Relaxed point defects in AlZn2NO2 (Pca21)

Each is one defect in a periodic cell, named by the atoms that it adds and removes. Nearby atoms may have rearranged, and its site needn't be the most stable one. Unless it was free, the lattice is the bulk crystal's, which may come from another functional.

One interstitial N atom (Al16N17O32Zn32, charge -3), loosely relaxed in r2SCAN:
97
Lattice="-10.9948 0 0 -5.4974 9.5997 0 -5.4974 0 -10.2444" pbc="T T T"
Zn -16.823 3.967 -10.199
Zn -19.652 5.637 -10.24
Zn -14.309 5.46 -10.109
N -15.185 3.842 -9.17
N -11.504 0.618 -8.406
N -6.007 0.741 -8.433
N -19.737 8.858 -8.393
N -14.256 8.983 -8.412
O -11.453 3.965 -8.271
O -8.758 5.634 -8.262
O -8.687 2.276 -8.243
O -16.826 7.281 -8.214
O -11.328 7.409 -8.239
O -13.951 5.866 -8.092
Zn -16.018 2.443 -7.944
Zn -13.482 3.971 -7.815
Zn -15.892 5.454 -7.75
Al -7.745 0.798 -7.733
O -14.014 2.093 -7.715
Zn -10.656 2.251 -7.735
Zn -10.658 5.646 -7.697
Zn -18.786 7.262 -7.721
Al -15.969 8.819 -7.714
Al -10.475 8.93 -7.724
Al -13.192 0.595 -7.63
Zn -13.235 7.515 -7.636
Zn -8.039 3.99 -7.537
O -17.176 4.01 -7.437
N -7.675 0.682 -5.853
N -13.115 0.51 -5.763
N -15.888 8.888 -5.841
N -10.426 8.917 -5.843
O -10.64 2.221 -5.683
O -13.341 3.99 -5.709
O -10.654 5.63 -5.72
O -7.859 7.275 -5.668
O -5.073 2.224 -5.556
O -16.005 5.686 -5.642
O -13.313 7.371 -5.581
O -8.049 3.965 -5.515
Zn -14.117 2.201 -5.436
Zn -5.992 3.977 -5.374
Zn -11.493 3.945 -5.176
Zn -16.882 7.318 -5.161
Al -11.425 0.666 -5.134
Al -5.939 0.747 -5.143
Zn -8.688 2.2 -5.141
Zn -14.161 5.626 -5.105
Zn -8.798 5.661 -5.084
Zn -11.387 7.359 -5.149
Al -8.705 8.797 -5.122
Al -14.18 8.875 -5.121
N -11.529 0.627 -3.287
N -6.06 0.674 -3.256
O -5.845 3.99 -3.29
N -8.8 8.877 -3.26
O -11.38 3.984 -3.205
N -14.277 8.933 -3.245
O -8.63 2.259 -3.125
O -3.087 2.26 -3.105
O -14.09 5.607 -3.081
O -8.669 5.656 -3.141
O -5.88 7.313 -3.086
O -11.382 7.358 -3.13
Zn -10.594 2.25 -2.686
Zn -5.051 2.292 -2.713
Zn -7.722 3.991 -2.717
Al -2.278 0.719 -2.62
Zn -10.541 5.633 -2.576
Zn -5.016 5.588 -2.586
Zn -13.314 7.342 -2.582
Al -16.017 8.838 -2.572
Al -10.533 8.869 -2.577
Al -7.785 0.771 -2.546
Zn -13.229 3.934 -2.522
Zn -7.839 7.312 -2.519
O -10.741 2.153 -0.769
O -7.656 4.087 -0.801
N -2.23 0.637 -0.743
N -7.756 0.795 -0.66
O -10.692 5.754 -0.686
N -15.956 8.869 -0.706
N -10.474 8.95 -0.715
O -5.08 2.273 -0.572
O -5.028 5.628 -0.59
O -13.24 3.98 -0.508
O -7.908 7.283 -0.503
O -13.367 7.383 -0.543
Al -0.49 0.709 -0.078
Zn -3.129 2.254 -0.061
Al -5.981 0.777 -0.03
Zn -8.754 2.48 -0.043
Zn -5.928 3.979 -0.009
Zn -5.947 7.297 -0.035
Zn -11.415 7.381 -0.008
Al -8.734 8.84 -0.031
Al -14.224 8.905 -0.013

One interstitial N atom (Al16N17O32Zn32, charge +2, atomic moments summing to 0.7 μB), loosely relaxed in r2SCAN:
97
Lattice="-10.9948 0 0 -5.4974 9.5997 0 -5.4974 0 -10.2444" pbc="T T T"
Zn -8.52 2.304 -10.24
Zn -16.97 4.028 -10.203
Zn -11.443 4.006 -10.19
Zn -8.725 5.573 -10.192
Zn -14.224 5.697 -10.193
Al -19.884 8.597 -10.207
Al -11.07 0.856 -10.122
Zn -14.408 2.715 -9.974
N -11.5 0.716 -8.357
N -6.033 0.684 -8.384
N -19.776 8.921 -8.413
N -14.282 8.918 -8.401
O -8.611 2.277 -8.194
O -16.872 3.984 -8.236
O -11.394 3.996 -8.221
O -14.136 5.608 -8.23
O -8.638 5.624 -8.228
O -16.875 7.331 -8.232
O -11.361 7.329 -8.232
O -14.142 2.31 -8.105
Al -7.772 0.734 -7.692
Al -13.27 0.75 -7.7
Zn -18.814 7.333 -7.678
Zn -13.314 7.329 -7.717
Al -16.012 8.834 -7.697
Al -10.527 8.86 -7.693
Zn -16.131 2.263 -7.63
Zn -10.556 2.322 -7.637
Zn -7.755 3.99 -7.632
Zn -16.015 5.636 -7.633
Zn -10.511 5.639 -7.621
Zn -13.235 4.022 -7.543
N -13.197 0.671 -5.841
N -7.703 0.672 -5.796
N -15.971 8.9 -5.85
N -10.442 8.902 -5.836
O -7.836 3.992 -5.663
O -16.092 5.613 -5.667
O -10.595 5.613 -5.653
O -13.351 7.3 -5.69
O -7.87 7.321 -5.66
O -10.618 2.275 -5.635
O -5.115 2.276 -5.627
O -13.33 3.978 -5.601
Al -5.934 0.728 -5.165
Zn -8.67 2.293 -5.203
Al -14.238 8.804 -5.215
Al -11.467 0.729 -5.148
Zn -14.142 2.248 -5.137
Zn -5.96 3.977 -5.061
Zn -14.219 5.627 -5.071
Zn -8.717 5.631 -5.071
Zn -16.92 7.321 -5.143
Zn -11.406 7.331 -5.138
Al -8.709 8.854 -5.142
Zn -11.45 3.977 -5.029
N -11.529 0.676 -3.276
N -6.016 0.686 -3.28
N -14.323 8.832 -3.349
N -8.781 8.914 -3.27
O -8.63 2.254 -3.104
O -3.123 2.26 -3.096
O -11.373 3.977 -3.062
O -5.902 3.973 -3.086
O -14.149 5.599 -3.102
O -8.646 5.6 -3.099
O -11.374 7.339 -3.078
O -5.892 7.299 -3.107
Al -7.804 0.688 -2.969
Al -2.269 0.735 -2.59
Zn -10.585 2.249 -2.584
Zn -5.061 2.276 -2.596
Zn -13.324 7.3 -2.616
Zn -7.834 7.323 -2.618
Al -16.049 8.83 -2.624
Al -10.509 8.864 -2.59
Zn -13.273 3.957 -2.549
Zn -7.779 3.958 -2.533
Zn -10.519 5.638 -2.515
Zn -5.028 5.621 -2.522
N -7.934 0.396 -0.985
N -2.188 0.69 -0.712
N -15.999 8.885 -0.736
N -10.443 8.958 -0.705
O -13.304 4.004 -0.568
O -13.362 7.282 -0.552
O -7.872 7.34 -0.559
O -10.608 2.274 -0.517
O -4.971 2.371 -0.528
O -7.83 4.05 -0.543
O -5.088 5.638 -0.544
O -10.589 5.656 -0.536
N -7.502 1.28 -0.273
Al -0.469 0.733 -0.012
Zn -5.971 7.3 -0.017
Zn -11.409 7.368 -0.012
Al -8.677 8.862 -0.031

One interstitial N atom (Al16N17O32Zn32, charge -2, atomic moments summing to 0.8 μB), relaxed in r2SCAN:
97
Lattice="-10.9948 0 0 -5.4974 9.5997 0 -5.4974 0 -10.2444" pbc="T T T"
Zn -14.265 2.358 -10.169
Zn -11.487 3.967 -10.224
Zn -14.373 5.518 -10.056
N -15.546 3.983 -9.026
N -11.475 0.616 -8.421
N -5.991 0.735 -8.436
N -19.73 8.868 -8.406
N -14.238 8.956 -8.412
O -8.65 2.27 -8.261
O -8.712 5.627 -8.277
O -11.311 7.389 -8.254
O -11.394 3.963 -8.246
O -16.81 7.275 -8.225
O -13.94 2.149 -8.149
O -13.899 5.775 -8.098
Zn -16.054 2.41 -7.843
Al -13.187 0.643 -7.702
Al -7.732 0.781 -7.738
Zn -10.61 2.234 -7.742
Zn -13.367 3.956 -7.7
Zn -15.922 5.502 -7.683
Zn -10.604 5.651 -7.687
Zn -18.775 7.279 -7.736
Zn -13.224 7.468 -7.664
Al -15.961 8.817 -7.725
Al -10.47 8.913 -7.74
Zn -8.023 3.981 -7.538
O -17.161 3.99 -7.319
N -7.671 0.686 -5.861
N -15.904 8.901 -5.852
N -10.419 8.921 -5.864
N -13.155 0.619 -5.833
O -10.62 2.234 -5.692
O -13.328 3.96 -5.679
O -10.627 5.639 -5.707
O -7.846 7.314 -5.682
O -5.042 2.223 -5.597
O -16.004 5.688 -5.61
O -13.317 7.366 -5.612
O -8.053 3.977 -5.525
Zn -6.006 3.979 -5.285
Al -11.44 0.696 -5.169
Al -5.931 0.745 -5.16
Zn -14.125 2.224 -5.208
Zn -11.447 3.951 -5.167
Zn -16.878 7.333 -5.151
Zn -11.386 7.37 -5.174
Al -8.696 8.84 -5.157
Zn -8.669 2.209 -5.132
Zn -14.149 5.633 -5.113
Zn -8.757 5.684 -5.071
Al -14.184 8.876 -5.142
N -11.533 0.643 -3.31
N -6.047 0.676 -3.278
N -14.28 8.927 -3.268
N -8.785 8.893 -3.286
O -11.375 3.974 -3.191
O -5.904 3.979 -3.223
O -11.38 7.36 -3.153
O -8.615 2.26 -3.112
O -3.108 2.257 -3.106
O -14.108 5.611 -3.102
O -8.63 5.64 -3.12
O -5.882 7.319 -3.09
Zn -10.571 2.239 -2.674
Zn -5.088 2.284 -2.658
Al -2.269 0.718 -2.616
Al -7.774 0.753 -2.563
Zn -13.24 3.951 -2.569
Zn -7.767 3.977 -2.57
Zn -10.521 5.646 -2.632
Zn -5.027 5.594 -2.595
Zn -13.314 7.341 -2.599
Al -16.017 8.844 -2.589
Al -10.522 8.867 -2.599
Zn -7.838 7.325 -2.526
N -7.727 0.729 -0.693
N -2.208 0.655 -0.744
O -10.648 2.171 -0.725
O -10.654 5.747 -0.737
N -15.948 8.87 -0.72
N -10.448 8.938 -0.733
O -5.108 2.281 -0.569
O -13.31 3.976 -0.57
O -7.829 4.006 -0.606
O -5.087 5.595 -0.597
O -13.363 7.342 -0.557
O -7.903 7.284 -0.506
Al -0.463 0.716 -0.077
Zn -3.154 2.247 -0.064
Zn -11.442 3.993 -0.064
Zn -5.944 7.3 -0.051
Al -5.972 0.75 -0.045
Zn -14.205 5.632 -0.009
Zn -11.406 7.366 -0.031
Al -8.715 8.844 -0.034
Al -14.208 8.874 -0.033

One interstitial Zn atom (Al16N16O32Zn33, charge +2), relaxed in r2SCAN:
97
Lattice="-10.9948 0 0 -5.4974 9.5997 0 -5.4974 0 -10.2444" pbc="T T T"
Zn -11.484 3.948 -10.196
Zn -8.792 5.651 -10.193
Zn -15 3.916 -9.2
N -11.536 0.703 -8.425
N -6.047 0.656 -8.418
N -19.783 8.926 -8.422
N -14.284 8.898 -8.423
O -16.795 3.98 -8.308
O -14.175 5.523 -8.282
O -14.141 2.344 -8.242
O -8.599 2.273 -8.228
O -11.333 3.99 -8.231
O -8.6 5.61 -8.226
O -16.885 7.349 -8.247
O -11.369 7.298 -8.232
Al -7.779 0.719 -7.721
Al -13.274 0.755 -7.745
Zn -10.551 2.249 -7.701
Zn -13.319 7.328 -7.738
Zn -18.832 7.359 -7.699
Al -10.523 8.84 -7.726
Al -16.024 8.878 -7.736
Zn -16.155 2.154 -7.591
Zn -7.767 3.959 -7.637
Zn -10.473 5.639 -7.609
Zn -16.094 5.736 -7.551
Zn -13.078 3.997 -7.456
N -13.204 0.701 -5.877
N -7.701 0.68 -5.851
N -15.953 8.918 -5.869
N -10.451 8.904 -5.861
O -10.605 2.284 -5.655
O -7.828 3.983 -5.668
O -13.363 7.31 -5.714
O -7.863 7.326 -5.661
O -5.126 2.275 -5.634
O -13.33 3.99 -5.567
O -16.107 5.612 -5.633
O -10.584 5.604 -5.637
Al -11.467 0.741 -5.177
Al -5.968 0.712 -5.155
Zn -8.648 2.253 -5.153
Zn -11.41 7.334 -5.151
Al -14.217 8.847 -5.188
Al -8.715 8.872 -5.176
Zn -14.161 2.242 -5.133
Zn -8.697 5.633 -5.063
Zn -14.221 5.659 -5.061
Zn -16.909 7.365 -5.137
Zn -11.423 3.964 -5.006
Zn -5.969 3.964 -5.022
N -11.537 0.684 -3.3
N -6.023 0.665 -3.299
N -14.283 8.889 -3.32
N -8.784 8.93 -3.306
O -8.622 2.249 -3.067
O -3.152 2.263 -3.113
O -5.92 3.973 -3.054
O -14.175 5.633 -3.102
O -8.634 5.615 -3.059
O -11.372 7.313 -3.099
O -5.867 7.331 -3.111
O -11.415 3.985 -3.024
Zn -7.804 7.376 -2.666
Al -7.753 0.683 -2.649
Al -2.277 0.747 -2.61
Zn -10.589 2.249 -2.626
Zn -5.095 2.24 -2.587
Zn -13.35 3.967 -2.584
Zn -13.328 7.332 -2.592
Al -16.01 8.866 -2.618
Al -10.51 8.851 -2.61
Zn -7.794 3.95 -2.518
Zn -10.527 5.643 -2.525
Zn -5.051 5.637 -2.51
N -7.641 0.566 -0.779
N -2.192 0.734 -0.734
N -15.923 8.948 -0.742
N -10.42 8.887 -0.735
O -13.501 3.992 -0.593
O -7.776 7.443 -0.601
O -10.591 2.325 -0.506
O -5.157 2.267 -0.547
O -7.969 3.97 -0.452
O -10.546 5.562 -0.493
O -5.171 5.611 -0.536
O -13.355 7.281 -0.543
Zn -8.619 2.064 -0.259
Zn -11.682 3.986 -0.156
Zn -8.612 5.849 -0.148
Al -8.693 8.912 -0.051
Al -5.938 0.703 -0.049
Al -0.464 0.748 -0.039
Zn -3.214 2.249 -0.027
Zn -11.405 7.331 -0.038
Zn -5.851 7.375 -0.023
Al -14.199 8.811 -0.045

One interstitial Al atom (Al17N16O32Zn32, charge +3), loosely relaxed in r2SCAN:
97
Lattice="-10.9948 0 0 -5.4974 9.5997 0 -5.4974 0 -10.2444" pbc="T T T"
Zn -11.536 3.941 -10.174
Zn -8.848 5.643 -10.181
Al -14.992 3.77 -9.236
N -6.06 0.635 -8.395
N -11.553 0.71 -8.425
O -16.652 3.934 -8.399
O -14.284 5.29 -8.393
N -19.791 8.929 -8.426
N -14.294 8.884 -8.422
O -14.206 2.413 -8.271
O -16.888 7.332 -8.255
O -8.597 2.27 -8.222
O -11.344 3.988 -8.218
O -8.578 5.594 -8.222
O -11.373 7.276 -8.233
Al -13.302 0.78 -7.765
Al -7.792 0.712 -7.71
Zn -10.556 2.247 -7.695
Zn -18.831 7.363 -7.699
Zn -13.291 7.363 -7.727
Al -10.524 8.823 -7.718
Al -16.045 8.87 -7.742
Zn -7.745 3.944 -7.646
Zn -10.454 5.625 -7.596
Zn -16.1 5.717 -7.567
Zn -16.191 2.115 -7.536
Zn -13.066 3.987 -7.41
N -13.219 0.718 -5.894
N -15.969 8.915 -5.877
N -10.457 8.89 -5.858
N -7.708 0.666 -5.839
O -7.826 3.974 -5.678
O -16.123 5.6 -5.651
O -13.377 7.29 -5.737
O -7.864 7.328 -5.663
O -10.606 2.289 -5.639
O -5.139 2.273 -5.61
O -10.58 5.598 -5.627
O -13.333 3.997 -5.535
Al -11.48 0.74 -5.187
Zn -8.648 2.249 -5.169
Al -14.236 8.83 -5.196
Al -8.718 8.874 -5.181
Al -5.97 0.695 -5.149
Zn -14.169 2.244 -5.123
Zn -8.689 5.634 -5.069
Zn -11.413 7.322 -5.141
Zn -16.914 7.358 -5.139
Zn -11.424 3.971 -4.987
Zn -5.979 3.966 -5.004
Zn -14.25 5.66 -5.049
N -11.542 0.684 -3.3
N -6.011 0.652 -3.302
N -14.29 8.86 -3.333
N -8.777 8.931 -3.306
O -3.162 2.255 -3.109
O -14.202 5.626 -3.098
O -8.639 5.615 -3.053
O -11.38 7.306 -3.091
O -5.87 7.33 -3.109
O -8.62 2.23 -3.008
O -11.426 3.983 -2.987
O -5.946 3.968 -3.033
Al -7.734 0.626 -2.68
Zn -10.601 2.254 -2.693
Zn -7.802 7.377 -2.672
Al -2.278 0.749 -2.598
Zn -5.105 2.235 -2.586
Zn -13.382 3.962 -2.599
Zn -13.338 7.31 -2.581
Al -10.501 8.84 -2.609
Al -16.013 8.863 -2.619
Zn -7.813 3.966 -2.523
Zn -10.527 5.649 -2.516
Zn -5.072 5.635 -2.496
N -7.607 0.491 -0.808
N -2.172 0.759 -0.718
N -10.405 8.877 -0.733
N -15.92 8.984 -0.74
O -13.564 3.988 -0.603
O -7.768 7.45 -0.601
Zn -8.6 2.008 -0.528
O -5.193 2.274 -0.545
O -10.533 5.526 -0.472
O -5.231 5.605 -0.523
O -13.37 7.248 -0.532
O -8.121 3.926 -0.351
O -10.51 2.434 -0.327
Zn -11.759 4.037 -0.204
Zn -8.627 5.89 -0.126
Al -8.68 8.922 -0.052
Al -5.93 0.689 -0.047
Al -11.44 0.784 -0.003
Zn -3.248 2.243 -0.022
Zn -11.409 7.322 -0.044
Zn -5.849 7.399 -0.03
Al -14.199 8.791 -0.043

O in place of one Zn atom (Al16N16O33Zn31, charge +2), loosely relaxed in r2SCAN:
96
Lattice="-10.9948 0 0 -5.4974 9.5997 0 -5.4974 0 -10.2444" pbc="T T T"
Al -11.201 0.789 -10.182
Zn -16.886 3.947 -10.215
Zn -11.437 4.015 -10.198
Zn -19.68 5.604 -10.216
Zn -14.207 5.561 -10.221
Al -19.873 8.64 -10.159
N -11.559 0.687 -8.399
N -6.063 0.682 -8.362
N -19.778 8.906 -8.369
N -14.3 8.923 -8.371
O -14.141 5.607 -8.254
O -8.647 5.641 -8.251
O -8.643 2.267 -8.171
O -16.88 3.988 -8.241
O -11.387 4.003 -8.238
O -16.881 7.315 -8.231
O -11.368 7.332 -8.243
O -14.109 2.26 -8.06
Zn -16.044 2.276 -7.763
Al -13.288 0.737 -7.65
Al -7.789 0.74 -7.657
Zn -10.614 2.302 -7.699
Zn -13.277 3.965 -7.658
Zn -7.755 4.001 -7.691
Zn -18.803 7.312 -7.659
Zn -13.326 7.308 -7.745
Al -16.039 8.825 -7.704
Al -10.551 8.859 -7.693
Zn -16.006 5.619 -7.637
Zn -10.518 5.638 -7.634
N -15.987 8.903 -5.85
N -13.205 0.654 -5.805
N -10.443 8.887 -5.837
N -7.72 0.692 -5.684
O -10.668 2.27 -5.688
O -5.1 2.285 -5.683
O -13.34 3.989 -5.672
O -7.828 4.023 -5.716
O -16.086 5.633 -5.668
O -10.591 5.615 -5.669
O -13.359 7.298 -5.699
O -7.871 7.32 -5.65
Zn -8.748 2.385 -5.307
Al -5.877 0.749 -5.198
Zn -14.137 2.272 -5.164
Al -14.268 8.764 -5.216
Al -11.478 0.73 -5.135
Zn -11.483 3.989 -5.07
Zn -5.951 3.977 -5.114
Zn -14.214 5.608 -5.074
Zn -8.721 5.631 -5.072
Zn -16.93 7.318 -5.127
Zn -11.414 7.318 -5.141
Al -8.715 8.841 -5.124
Al -7.812 0.774 -3.361
N -11.537 0.679 -3.272
N -6.007 0.703 -3.293
N -14.315 8.867 -3.321
N -8.796 8.906 -3.258
O -8.66 2.299 -3.2
O -3.121 2.27 -3.1
O -11.388 3.984 -3.109
O -5.895 3.983 -3.139
O -14.137 5.614 -3.097
O -8.646 5.606 -3.109
O -11.38 7.335 -3.095
O -5.89 7.326 -3.083
Al -2.283 0.736 -2.587
Zn -10.59 2.262 -2.561
Zn -5.06 2.297 -2.616
Zn -7.778 3.948 -2.553
Zn -13.317 7.328 -2.612
Zn -7.848 7.32 -2.58
Al -16.039 8.86 -2.601
Al -10.53 8.859 -2.593
Zn -13.261 3.964 -2.519
Zn -10.523 5.626 -2.525
Zn -5.03 5.623 -2.539
N -2.23 0.661 -0.705
N -15.967 8.915 -0.715
N -10.477 8.919 -0.71
O -10.741 2.242 -0.598
O -7.729 4.043 -0.632
O -10.584 5.623 -0.552
O -5.054 5.651 -0.557
O -13.345 7.373 -0.555
O -5.069 2.307 -0.545
O -13.301 3.992 -0.536
O -7.885 7.309 -0.524
N -7.847 1.004 -0.381
O -8.438 1.987 -0.091
Al -0.502 0.743 -0.006
Zn -3.073 2.288 -0.001
Zn -11.388 7.31 -0.01
Zn -5.966 7.301 -0.033
Al -8.71 8.84 -0.012

O in place of one Zn atom (Al16N16O33Zn31, charge -2), relaxed in r2SCAN:
96
Lattice="-10.9948 0 0 -5.4974 9.5997 0 -5.4974 0 -10.2444" pbc="T T T"
Al -11.501 0.804 -10.225
Zn -11.57 3.899 -10.204
Zn -8.726 5.59 -10.194
Zn -14.268 5.683 -10.188
O -13.244 1.576 -9.98
N -11.45 0.658 -8.355
N -6.054 0.682 -8.427
N -19.796 8.917 -8.436
N -14.272 8.913 -8.401
O -16.912 4.011 -8.255
O -8.614 2.279 -8.24
O -11.376 3.983 -8.217
O -8.637 5.634 -8.212
O -14.158 5.672 -8.203
O -16.875 7.329 -8.211
O -11.373 7.335 -8.227
Al -13.279 0.842 -7.917
Zn -16.083 2.274 -7.802
Al -7.775 0.743 -7.729
Zn -10.568 2.263 -7.704
O -14.179 2.375 -7.725
Zn -13.265 4.034 -7.659
Zn -7.776 3.972 -7.661
Zn -10.525 5.638 -7.664
Zn -18.829 7.38 -7.704
Zn -13.31 7.36 -7.696
Al -15.998 8.845 -7.692
Al -10.521 8.881 -7.736
Zn -16.036 5.627 -7.64
N -13.161 0.62 -5.909
N -7.709 0.678 -5.852
N -10.452 8.92 -5.862
N -15.924 8.882 -5.825
O -10.604 2.268 -5.661
O -5.165 2.281 -5.663
O -7.858 3.981 -5.685
O -16.103 5.617 -5.661
O -10.601 5.624 -5.685
O -7.87 7.316 -5.668
O -13.308 4.048 -5.625
O -13.343 7.332 -5.645
Zn -14.14 2.254 -5.395
Al -11.469 0.718 -5.188
Al -5.966 0.746 -5.173
Zn -8.659 2.259 -5.151
Al -8.704 8.876 -5.186
Zn -11.45 3.964 -5.071
Zn -5.975 3.962 -5.078
Zn -14.223 5.644 -5.062
Zn -8.724 5.628 -5.104
Zn -16.92 7.335 -5.136
Zn -11.386 7.346 -5.14
Al -14.203 8.856 -5.146
N -11.539 0.676 -3.311
N -6.052 0.684 -3.304
N -14.288 8.908 -3.277
N -8.806 8.916 -3.303
O -3.131 2.273 -3.166
O -8.669 5.628 -3.151
O -8.626 2.275 -3.123
O -11.384 3.994 -3.108
O -5.914 3.981 -3.117
O -14.174 5.619 -3.086
O -11.385 7.337 -3.095
O -5.894 7.31 -3.097
Al -2.288 0.75 -2.634
Al -7.789 0.757 -2.628
Zn -5.068 2.264 -2.627
Zn -13.279 3.948 -2.557
Zn -13.339 7.329 -2.575
Zn -7.864 7.337 -2.583
Al -16.042 8.858 -2.609
Al -10.535 8.882 -2.583
Zn -10.576 2.248 -2.54
Zn -7.815 3.964 -2.472
Zn -10.522 5.635 -2.505
Zn -5.063 5.606 -2.464
N -7.676 0.471 -0.789
N -2.235 0.678 -0.754
N -16 8.883 -0.74
N -10.465 8.95 -0.711
O -10.775 2.264 -0.612
O -5.097 2.282 -0.576
O -13.345 3.987 -0.571
O -7.786 4.262 -0.621
O -7.895 7.372 -0.551
O -5.097 5.598 -0.499
O -10.653 5.668 -0.538
O -13.401 7.284 -0.541
Al -0.488 0.749 -0.068
Zn -3.153 2.268 -0.067
Zn -11.416 3.945 -0.004
Zn -5.959 7.304 -0.044
Zn -11.448 7.395 -0.021
Al -14.287 8.799 -0.042
Al -8.737 8.888 -0.036

O in place of one Zn atom (Al16N16O33Zn31, charge -4), loosely relaxed in r2SCAN:
96
Lattice="-10.9948 0 0 -5.4974 9.5997 0 -5.4974 0 -10.2444" pbc="T T T"
Zn -19.387 5.578 -10.178
Al -14.289 8.983 -10.188
N -6.046 0.646 -8.376
N -11.561 0.664 -8.375
N -19.787 8.906 -8.39
O -16.779 3.956 -8.298
O -14.118 5.622 -8.264
N -14.334 9.007 -8.311
O -14.134 2.233 -8.177
O -8.586 2.287 -8.211
Zn -10.5 5.544 -8.161
O -8.476 5.601 -8.157
O -16.845 7.343 -8.192
O -11.39 7.335 -8.189
Zn -10.562 2.252 -7.764
O -11.419 3.92 -7.837
Zn -13.332 7.36 -7.809
Al -13.279 0.722 -7.679
Al -7.768 0.76 -7.67
Zn -16.076 2.224 -7.707
Zn -7.649 3.934 -7.682
Zn -13.301 3.977 -7.666
Zn -15.974 5.625 -7.688
Zn -18.805 7.351 -7.691
Al -10.53 8.819 -7.696
Al -16.038 8.882 -7.655
N -13.192 0.66 -5.802
N -7.674 0.678 -5.807
O -10.602 5.667 -5.835
N -15.948 8.91 -5.801
N -10.418 8.909 -5.816
O -5.109 2.245 -5.667
O -7.778 3.938 -5.722
O -16.089 5.588 -5.718
O -7.825 7.33 -5.674
O -10.571 2.223 -5.627
O -13.419 3.987 -5.622
O -13.393 7.307 -5.648
Zn -11.437 4.004 -5.319
Zn -8.759 5.586 -5.269
Zn -11.405 7.296 -5.203
Al -11.449 0.732 -5.111
Al -5.94 0.719 -5.123
Zn -14.155 2.25 -5.117
Zn -8.63 2.275 -5.11
Zn -16.873 7.298 -5.119
Al -8.689 8.816 -5.104
Al -14.201 8.853 -5.142
Zn -5.942 3.964 -5.018
Zn -14.262 5.627 -4.973
O -8.785 5.549 -3.353
N -5.999 0.646 -3.262
N -14.252 8.919 -3.27
N -11.518 0.674 -3.248
O -11.409 3.95 -3.238
O -16.743 7.334 -3.175
N -8.733 8.807 -3.223
O -3.112 2.204 -3.087
O -8.571 2.264 -3.104
O -5.833 3.868 -3.116
O -11.403 7.322 -3.123
O -14.225 5.572 -2.988
Al -7.744 0.739 -2.587
Al -2.259 0.68 -2.552
Zn -10.531 2.284 -2.585
Zn -10.53 5.585 -2.563
Zn -7.756 7.139 -2.554
Zn -13.35 7.303 -2.574
Al -15.996 8.837 -2.591
Al -10.5 8.813 -2.571
Zn -5.08 2.221 -2.462
Zn -13.239 3.927 -2.544
Zn -7.746 4.096 -2.364
Zn -5.124 5.473 -2.111
O -6.955 5.711 -1.459
N -7.708 0.643 -0.711
N -2.243 0.713 -0.69
O -8.765 3.865 -0.669
N -15.972 8.837 -0.713
N -10.478 8.96 -0.706
O -10.682 2.095 -0.565
O -13.106 3.936 -0.566
O -10.636 5.746 -0.605
O -5.061 2.211 -0.497
O -13.302 7.366 -0.537
O -7.95 7.516 -0.208
Zn -3.163 2.353 -0.05
Zn -11.103 3.939 -0.072
O -4.761 5.642 -0.08
Zn -8.533 5.659 -0.082
Zn -5.982 7.175 -0.146
Al -0.52 0.635 -0.02
Al -5.979 0.776 -0.011
Zn -8.688 2.149 -0.004
Zn -11.373 7.393 -0.001
Al -14.238 8.824 -0.027

O in place of one Zn atom (Al16N16O33Zn31, charge +1, atomic moments summing to 0.8 μB), loosely relaxed in r2SCAN:
96
Lattice="-10.9948 0 0 -5.4974 9.5997 0 -5.4974 0 -10.2444" pbc="T T T"
Al -11.246 0.785 -10.195
Zn -16.899 3.961 -10.217
Zn -11.458 4.014 -10.205
Zn -19.69 5.629 -10.208
Zn -14.219 5.583 -10.216
Al -19.847 8.709 -10.185
N -11.547 0.676 -8.389
N -6.061 0.678 -8.37
N -19.783 8.9 -8.369
N -14.297 8.921 -8.369
O -8.641 2.268 -8.173
O -16.879 3.99 -8.236
O -11.385 3.997 -8.234
O -14.146 5.613 -8.239
O -8.646 5.635 -8.239
O -16.881 7.32 -8.226
O -11.374 7.328 -8.233
O -14.101 2.247 -8.059
Zn -16.034 2.27 -7.795
Al -13.281 0.725 -7.658
Al -7.786 0.741 -7.669
Zn -10.612 2.293 -7.706
Zn -13.284 3.957 -7.686
Zn -7.755 3.994 -7.692
Zn -18.813 7.318 -7.671
Zn -13.325 7.312 -7.741
Al -16.034 8.831 -7.699
Al -10.545 8.856 -7.701
Zn -16.012 5.623 -7.637
Zn -10.522 5.636 -7.64
N -13.2 0.65 -5.807
N -15.979 8.902 -5.842
N -10.444 8.891 -5.838
N -7.721 0.691 -5.705
O -10.665 2.269 -5.687
O -5.103 2.278 -5.694
O -13.343 3.986 -5.686
O -7.83 4.019 -5.716
O -16.088 5.631 -5.667
O -10.596 5.615 -5.671
O -13.36 7.301 -5.687
O -7.868 7.319 -5.653
Zn -8.744 2.376 -5.295
Al -5.889 0.748 -5.201
Zn -14.14 2.267 -5.178
Al -14.26 8.775 -5.206
Al -11.476 0.729 -5.13
Zn -11.486 3.985 -5.074
Zn -5.952 3.969 -5.118
Zn -14.214 5.603 -5.076
Zn -8.723 5.631 -5.078
Zn -16.928 7.32 -5.123
Zn -11.412 7.32 -5.142
Al -8.714 8.84 -5.127
N -11.536 0.683 -3.272
N -6.003 0.703 -3.293
Al -7.808 0.779 -3.319
N -14.314 8.872 -3.309
N -8.797 8.909 -3.262
O -8.654 2.304 -3.198
O -3.12 2.272 -3.108
O -11.392 3.994 -3.117
O -5.887 3.981 -3.148
O -14.138 5.616 -3.101
O -8.653 5.617 -3.123
O -11.382 7.339 -3.097
O -5.887 7.326 -3.084
Al -2.281 0.737 -2.586
Zn -5.058 2.299 -2.6
Zn -13.318 7.325 -2.601
Zn -7.849 7.322 -2.571
Al -16.045 8.865 -2.587
Al -10.525 8.858 -2.588
Zn -10.592 2.27 -2.538
Zn -13.26 3.965 -2.511
Zn -7.775 3.961 -2.529
Zn -10.521 5.628 -2.52
Zn -5.032 5.619 -2.523
N -2.241 0.667 -0.707
N -15.975 8.922 -0.712
N -10.474 8.921 -0.709
O -10.787 2.269 -0.598
O -7.731 4.112 -0.632
O -5.054 5.655 -0.55
O -13.356 7.38 -0.552
O -5.077 2.305 -0.538
O -13.327 4.008 -0.534
O -10.604 5.642 -0.549
O -7.889 7.329 -0.524
N -7.746 0.813 -0.384
O -8.344 1.836 -0.103
Al -0.503 0.761 -0.02
Zn -3.088 2.292 -0.01
Zn -11.404 7.328 -0.008
Zn -5.958 7.315 -0.037
Al -8.714 8.851 -0.012
